Relaxed structures from a DFT study of an O vacancy near the interface of amorphous HfO2 on amorphous InGaZnO4

They can include metastable forms and reference structures, such as a clean host or a free molecule. Learned potentials proposed many of the starting structures, and made any amorphous part.

A reaction's end (Ga20H2Hf40In20O159Zn20, charge +2), relaxed in HSE06:
261
Lattice="11 0 0 0 11 0 0 0 26.3517" pbc="T T T"
O 7.899 1.132 0.06
O 6.057 8.427 0.119
In 1.746 9.359 0.272
O 5.273 0.068 0.408
Ga 0.837 4.404 0.728
O 4.273 5.457 0.689
O 3.447 8.271 0.702
O 10.378 5.649 0.843
Zn 5.421 1.985 0.942
In 9.594 2.168 0.912
O 0.209 8.016 1.15
O 7.659 9.833 1.526
Zn 6.975 7.47 1.564
O 7.216 5.423 1.69
In 1.929 1.137 1.831
Zn 3.493 4.064 1.843
In 4.933 9.604 1.811
In 9.714 9.565 1.881
O 0.781 10.362 1.874
O 3.728 2.206 2.031
O 0.749 2.867 1.952
Zn 7.357 0.622 2.143
O 1.799 5.424 2.063
Ga 9.035 5.54 2.2
O 8.765 7.471 2.295
O 6.663 2.415 2.408
In 3.608 6.729 2.379
Ga 0.645 6.866 2.531
O 9.29 3.703 2.605
O 9.31 0.885 2.661
O 3.285 10.604 2.66
O 5.397 7.784 2.788
Zn 6.319 4.217 2.96
O 1.96 7.949 3.201
O 4.54 4.732 3.42
O 5.853 10.896 3.398
Ga 1.806 9.796 3.512
Zn 4.309 1.129 3.611
O 10.436 5.984 3.624
In 0.21 3.888 3.73
Zn 8.306 2.491 3.892
O 10.217 9.288 3.947
O 1.272 0.684 4.094
In 9.059 7.585 4.506
In 10.235 0.336 4.571
O 7.634 5.937 4.583
O 3.74 6.752 4.748
In 5.813 7.131 4.764
Ga 6.823 10.351 4.823
O 7.24 8.624 5.007
O 10.197 2.582 5.063
O 6.883 3.211 5.083
O 1.645 4.408 5.056
O 8.195 0.579 5.246
O 2.564 9.698 5.237
O 3.781 2.003 5.316
In 3.696 4.546 5.32
Ga 3.025 8.04 5.821
Ga 7.218 4.773 5.959
In 2.12 0.655 6.052
Zn 5.516 2.119 6.06
O 5.923 0.056 6.301
O 5.563 5.515 6.292
O 9.717 7.472 6.513
O 0.056 10.653 6.452
Zn 1.424 5.529 6.705
O 4.689 8.349 6.748
Zn 0.218 8.732 6.719
Ga 10.62 2.97 6.806
O 1.639 7.436 6.813
Ga 7.731 0.878 7.058
O 3.064 4.648 7.347
O 10.812 4.688 7.34
Ga 4.84 10.05 7.429
O 0.986 1.886 7.544
O 8.153 4.871 7.548
Ga 9.596 6.061 7.632
O 9.223 2.061 7.693
O 3.157 10.767 7.731
O 6.514 2.172 7.755
Zn 5.438 6.801 7.764
O 8.476 10.517 8.043
In 10.418 0.305 8.38
O 7.065 7.245 8.762
O 0.604 9.452 8.801
In 7.984 3.286 8.949
O 5.713 10.397 8.992
Ga 3.555 4.638 9.09
Zn 1.911 2.224 9.172
In 7.516 9.164 9.207
Ga 2.361 9.98 9.222
O 10.327 6.645 9.272
Zn 5.45 1.442 9.364
O 4.515 6.223 9.371
O 3.827 2.819 9.479
Ga 10.882 8.292 10.041
O 3.584 8.837 9.992
O 2.041 0.424 10.273
O 2.298 5.43 10.287
O 10.022 0.819 10.356
O 7.123 1.993 10.365
O 6.741 4.705 10.532
O 9.237 3.918 10.556
O 9.227 8.92 10.571
Ga 9.838 5.662 10.747
In 6.209 6.751 10.657
Ga 3.063 7.114 10.653
H 7.681 4.745 10.787
O 1.33 2.746 10.979
O 6.437 8.843 11.02
Ga 4.877 9.882 11.023
O 1.33 7.932 11.145
O 4.937 0.725 11.161
In 8.288 0.623 11.394
H 8.602 6.424 11.37
In 3.282 1.829 11.546
Zn 0.55 0.514 11.563
Ga 1.726 4.367 11.748
Zn 6.621 3.137 11.931
O 0.044 5.187 12.01
O 4.468 6.74 11.977
O 3.506 3.845 12.231
In 9.9 3.213 12.495
In 8.781 8.549 12.597
O 0.041 9.848 12.584
O 4.327 9.491 12.753
O 7.967 2.099 12.941
Ga 4.449 5.181 12.95
O 7.193 7.27 13.044
Ga 1.004 8.302 13.021
O 7.971 10.448 13.039
O 10.808 1.527 13.185
O 2.611 0.969 13.312
O 6.133 4.426 13.288
Zn 5.546 8.206 13.401
O 1.985 6.674 13.487
O 10.354 7.436 13.459
O 1.183 3.875 13.661
Zn 7.755 5.67 13.865
O 9.38 4.56 14.02
Zn 3.332 10.312 14.14
Zn 10.351 10.763 14.069
Hf 0.242 5.681 14.197
Hf 1.47 2.08 14.515
Hf 7.426 0.943 14.7
O 1.87 8.868 14.699
O 4.224 5.48 14.773
O 5.659 2.231 15.154
O 4.819 8.142 15.233
Hf 3.008 7.143 15.273
O 8.979 10.875 15.424
O 0.685 0.305 15.544
Hf 5.626 4.207 15.483
O 7.318 5.194 15.729
O 8.438 2.341 15.765
O 6.096 10.809 15.758
O 2.902 2.588 15.88
O 1.651 5.685 15.855
O 0.108 2.773 15.958
O 10.187 5.983 15.951
O 3.371 10.682 16.055
Hf 9.193 4.238 16.267
Hf 4.531 1.214 16.588
Hf 10.014 1.158 16.629
Hf 1.348 9.727 16.744
Hf 5.837 9.011 16.781
O 7.561 8.127 16.866
O 2.456 7.89 17.123
O 10.837 8.257 17.144
O 5.386 4.303 17.416
Hf 1.777 3.344 17.519
Hf 0.599 6.401 17.481
O 10.89 4.327 17.679
O 5.124 7.399 17.916
O 10.5 10.598 17.851
O 8.31 4.613 18.002
O 5.869 1.472 18.072
Hf 9.061 8.777 18.143
Hf 6.745 6.084 18.22
O 9.354 1.998 18.325
O 3.481 2.266 18.285
O 2.28 10.281 18.365
O 5.115 9.931 18.516
O 2.103 5.152 18.571
O 7.992 10.424 18.595
O 1.043 1.973 18.679
Hf 3.562 8.521 19.041
Hf 5.222 3.202 19.197
O 8.125 7.214 19.19
O 10.6 6.13 19.346
Hf 9.847 3.8 19.357
Hf 9.686 0.431 19.676
Hf 2.566 0.849 19.716
O 1.683 7.782 19.691
Hf 6.337 0.26 19.772
O 5.879 5.287 19.772
O 9.988 8.924 20
O 6.859 2.527 20.193
O 4.575 1.301 20.393
Hf 1.393 5.786 20.406
O 0.535 0.164 20.631
O 8.653 4.82 20.57
O 3.019 9.935 20.623
O 0.443 4.051 20.749
O 4.284 7.616 20.675
O 9.735 2.208 20.763
O 4.155 3.861 20.8
O 8.123 0.19 20.949
Hf 9.265 6.744 20.935
Hf 0.801 9.124 21.061
O 2.28 2.014 21.4
O 5.994 9.951 21.455
Hf 4.675 5.746 21.621
Hf 7.513 3.611 21.753
O 0.182 7.046 21.768
Hf 0.396 2.256 21.898
O 7.902 7.858 21.899
O 2.557 5.964 22.019
Hf 4.134 2.37 22.324
Hf 4.197 9.263 22.259
O 6.501 5.259 22.354
Hf 7.913 9.81 22.427
O 2.095 8.707 22.618
O 10.082 9.57 22.599
O 4.025 0.271 22.851
O 6.165 2.478 22.883
O 8.948 5.7 22.882
O 5.073 7.431 23.125
O 8.741 2.935 23.21
O 4.154 4.333 23.204
O 0.62 0.852 23.474
O 0.435 3.432 23.532
Hf 1.557 6.988 23.484
Hf 7.241 6.774 23.603
O 8.542 0.151 24.032
O 7.235 8.816 24.136
O 3.289 2.199 24.323
Hf 9.71 4.459 24.323
Hf 10.422 10.443 24.397
O 6.148 0.364 24.534
Hf 7.356 2.03 24.549
O 3.983 9.325 24.506
O 0.096 6.07 24.595
O 2.973 6.368 24.785
Hf 4.152 0.307 24.864
O 0.645 8.666 24.923
Hf 1.205 2.106 25.011
O 5.813 5.9 24.994
Hf 4.023 4.365 25.159
O 8.472 6.436 25.276
Hf 4.562 7.534 25.302
O 8.239 3.676 25.533
O 5.601 3.101 25.706
Hf 7.277 10.091 25.801
O 10.824 0.844 25.938
O 10.745 3.379 25.918
Hf 10.158 7.321 25.874
O 9.32 9.298 25.912
O 2.398 0.407 26.084
O 2.277 3.721 26.086
Zn 6.86 4.828 26.248

A reaction's end (Ga20H2Hf40In20O159Zn20, charge +2), relaxed in HSE06:
261
Lattice="11 0 0 0 11 0 0 0 26.3517" pbc="T T T"
O 7.891 1.142 0.063
O 6.043 8.437 0.123
In 1.722 9.372 0.282
O 5.249 0.072 0.419
Ga 0.811 4.416 0.737
O 4.256 5.502 0.663
O 3.424 8.287 0.714
O 10.348 5.659 0.85
Zn 5.391 1.993 0.931
In 9.575 2.177 0.924
O 0.185 8.028 1.158
O 7.648 9.855 1.528
Zn 6.94 7.475 1.573
O 7.188 5.433 1.688
In 1.901 1.154 1.841
Zn 3.465 4.077 1.785
In 4.894 9.623 1.829
In 9.688 9.563 1.889
O 0.744 10.382 1.881
O 3.699 2.218 2.026
O 0.709 2.879 1.967
O 1.777 5.446 2.051
Zn 7.324 0.632 2.152
Ga 9.003 5.557 2.207
O 8.733 7.49 2.298
O 6.626 2.425 2.39
In 3.582 6.736 2.385
Ga 0.618 6.871 2.54
O 9.25 3.719 2.624
O 9.263 0.936 2.713
O 3.246 10.624 2.69
O 5.367 7.806 2.797
Zn 6.285 4.224 2.958
O 1.923 7.965 3.218
O 4.491 4.736 3.374
O 5.831 10.911 3.417
Ga 1.745 9.815 3.519
Zn 4.295 1.157 3.612
O 10.398 6 3.629
In 0.142 3.882 3.751
Zn 8.254 2.494 3.894
O 10.18 9.314 3.957
O 1.212 0.712 4.117
In 9.018 7.607 4.506
In 10.182 0.356 4.614
O 7.583 5.97 4.565
O 3.703 6.742 4.726
In 5.774 7.163 4.78
Ga 6.784 10.383 4.869
O 6.816 3.233 5.04
O 1.579 4.454 5.048
O 7.21 8.652 5.029
O 10.165 2.642 5.158
O 2.472 9.699 5.249
O 8.153 0.608 5.305
O 3.744 2.043 5.308
In 3.654 4.5 5.263
Ga 2.961 8.032 5.774
Ga 7.177 4.785 5.926
In 2.074 0.667 6.063
Zn 5.477 2.131 6.092
O 5.842 0.075 6.316
O 5.511 5.498 6.271
O 9.729 7.449 6.498
O 0.004 10.646 6.482
Zn 1.402 5.518 6.694
O 4.622 8.349 6.707
Zn 0.207 8.73 6.747
O 1.621 7.416 6.827
Ga 10.586 2.976 6.918
Ga 7.72 0.941 7.126
O 3.029 4.573 7.28
O 8.225 4.845 7.43
Ga 4.785 10.04 7.426
O 0.969 1.863 7.587
O 10.894 4.655 7.649
Ga 9.58 6.074 7.64
Zn 5.278 6.778 7.724
O 3.094 10.745 7.735
O 9.191 2.064 7.77
O 6.487 2.221 7.759
O 8.401 10.516 8.089
In 10.355 0.274 8.405
O 6.951 7.214 8.636
O 0.539 9.392 8.831
In 7.98 3.469 9.043
Ga 3.47 4.505 9.018
O 5.668 10.336 8.995
Zn 1.935 2.062 9.211
In 7.461 9.095 9.204
Ga 2.302 9.913 9.209
O 4.315 6.139 9.334
O 10.335 6.587 9.285
Zn 5.509 1.423 9.366
O 3.813 2.737 9.459
O 3.542 8.764 9.928
Ga 0.013 5.049 10.056
O 2.01 5.26 10.121
Ga 10.821 8.212 10.083
O 2.076 0.335 10.318
O 7.156 2.026 10.333
O 9.715 3.742 10.269
O 10.038 0.689 10.394
O 6.865 4.693 10.428
In 6.156 6.59 10.517
Ga 3.011 7.045 10.586
O 9.156 8.784 10.582
O 1.424 2.665 11.043
O 6.357 8.665 10.978
Ga 4.851 9.792 10.957
O 4.998 0.638 11.138
O 1.322 7.845 11.13
H 8.558 5.763 11.312
In 8.262 0.677 11.371
Zn 0.574 0.525 11.583
In 3.38 1.758 11.562
H 9.077 6.112 11.724
Zn 6.782 3.37 11.844
Ga 1.832 4.233 11.936
O 4.418 6.673 11.878
O 0.157 5.096 11.951
O 3.633 3.848 12.155
In 9.91 3.272 12.384
In 8.846 8.616 12.649
O 0.018 9.808 12.583
O 4.303 9.434 12.709
O 8.01 2.191 12.89
Ga 4.509 5.205 12.957
Ga 1.032 8.272 13.018
O 7.922 10.498 13.001
O 10.837 1.579 13.173
O 7.302 7.375 13.19
O 2.668 0.963 13.336
O 6.207 4.525 13.307
O 10.395 7.394 13.441
Zn 5.632 8.264 13.356
O 2.029 6.658 13.482
O 1.315 3.873 13.754
Zn 7.842 5.736 13.911
O 9.447 4.555 14.007
Zn 10.375 10.812 14.043
Zn 3.379 10.276 14.136
Hf 0.277 5.668 14.199
Hf 1.487 2.037 14.541
Hf 7.425 0.98 14.653
O 1.887 8.86 14.688
O 4.243 5.472 14.775
O 5.665 2.252 15.129
O 4.842 8.165 15.202
Hf 3.042 7.148 15.267
O 8.977 10.897 15.37
O 0.683 0.285 15.536
Hf 5.679 4.224 15.472
O 6.116 10.832 15.732
O 8.433 2.354 15.754
O 7.366 5.213 15.757
O 2.909 2.561 15.903
O 1.676 5.704 15.859
O 10.216 5.982 15.946
O 0.115 2.751 15.973
O 3.392 10.679 16.046
Hf 9.226 4.233 16.269
Hf 9.998 1.149 16.618
Hf 4.548 1.22 16.576
Hf 1.363 9.721 16.744
Hf 5.857 9.022 16.758
O 7.584 8.148 16.851
O 2.484 7.902 17.119
O 10.855 8.258 17.145
O 5.412 4.303 17.403
Hf 1.792 3.339 17.532
Hf 0.62 6.404 17.482
O 10.912 4.331 17.679
O 10.506 10.599 17.839
O 5.149 7.403 17.892
O 8.339 4.606 18.008
O 5.879 1.478 18.065
Hf 9.073 8.78 18.139
Hf 6.763 6.079 18.205
O 9.367 1.999 18.318
O 3.495 2.271 18.295
O 2.288 10.292 18.36
O 5.13 9.934 18.502
O 2.119 5.155 18.576
O 8.007 10.431 18.587
O 1.056 1.986 18.707
Hf 3.582 8.526 19.031
Hf 5.235 3.208 19.192
O 8.137 7.215 19.181
O 10.61 6.132 19.346
Hf 9.861 3.8 19.357
Hf 9.698 0.431 19.674
Hf 2.579 0.854 19.721
O 1.694 7.786 19.68
Hf 6.345 0.264 19.767
O 5.892 5.286 19.759
O 9.996 8.934 19.998
O 6.868 2.529 20.191
O 4.586 1.302 20.396
Hf 1.4 5.79 20.405
O 0.546 0.162 20.632
O 8.667 4.82 20.572
O 3.032 9.933 20.616
O 4.295 7.614 20.663
O 9.748 2.207 20.76
O 4.167 3.863 20.798
O 0.452 4.058 20.759
O 8.13 0.191 20.942
Hf 9.267 6.747 20.933
Hf 0.814 9.125 21.05
O 2.288 2.014 21.407
O 5.995 9.957 21.45
Hf 4.677 5.75 21.615
Hf 7.515 3.618 21.75
O 0.185 7.055 21.764
Hf 0.402 2.262 21.901
O 7.902 7.862 21.893
O 2.56 5.976 22.019
Hf 4.139 2.372 22.325
O 6.5 5.265 22.348
Hf 4.202 9.265 22.26
Hf 7.915 9.815 22.423
O 2.096 8.716 22.617
O 10.073 9.578 22.605
O 4.024 0.272 22.856
O 6.168 2.483 22.883
O 8.945 5.709 22.882
O 5.07 7.435 23.123
O 8.742 2.942 23.207
O 4.151 4.336 23.198
O 0.614 0.86 23.482
O 0.434 3.439 23.538
Hf 1.549 7 23.482
Hf 7.231 6.785 23.601
O 8.529 0.164 24.031
O 7.227 8.828 24.132
O 3.278 2.206 24.327
Hf 9.703 4.468 24.321
Hf 10.409 10.453 24.4
Hf 7.356 2.034 24.548
O 3.977 9.323 24.513
O 6.132 0.38 24.552
O 0.089 6.08 24.599
O 2.962 6.37 24.775
Hf 4.136 0.306 24.869
O 0.634 8.678 24.927
Hf 1.194 2.114 25.019
O 5.805 5.907 24.986
Hf 4.011 4.375 25.148
O 8.46 6.448 25.273
Hf 4.548 7.53 25.319
O 8.228 3.685 25.528
O 5.585 3.12 25.709
Hf 7.261 10.097 25.805
O 10.809 0.856 25.946
O 10.732 3.389 25.924
Hf 10.143 7.33 25.874
O 9.305 9.306 25.912
O 2.382 0.413 26.093
O 2.271 3.726 26.112
Zn 6.845 4.831 26.246
